Relaxed structures: I4/mmm In(110) on Pa-3 SrN2O6(100)

5 cells of In(110) on 1 of SrN2O6(100), with [1-13] along [010]; the film is strained by +3.9% and +2.9% in the plane and −5.3% along its normal. The learned potential PET-MAD placed the film on the substrate, for up to three pairs of terminations. DFT then relaxed up to 6 Å on each side of the interface, with the rest of the substrate held and the rest of the film rigid, and the same atoms of each slab alone.

The strained slab of I4/mmm In(110) alone (In25), relaxed in r2SCAN+rVV10:
25
Lattice="7.684 0 0 0 7.684 0 0 0 22.4" pbc="T T F"
In 5.617 0.996 6.505
In 1.014 2.536 6.513
In 4.08 4.061 6.514
In 7.176 5.611 6.511
In 2.563 7.141 6.515
In 0.248 0.229 8.878
In 3.324 1.755 8.894
In 6.394 3.296 8.875
In 1.788 4.834 8.895
In 4.872 6.364 8.881
In 5.639 0.991 11.212
In 1.028 2.528 11.212
In 4.102 4.064 11.212
In 7.175 5.601 11.212
In 2.565 7.138 11.212
In 0.261 0.217 13.422
In 3.334 1.754 13.422
In 6.408 3.291 13.422
In 1.798 4.827 13.422
In 4.871 6.364 13.422
In 5.64 0.99 15.634
In 1.029 2.526 15.634
In 4.103 4.063 15.634
In 7.177 5.6 15.634
In 2.566 7.137 15.634
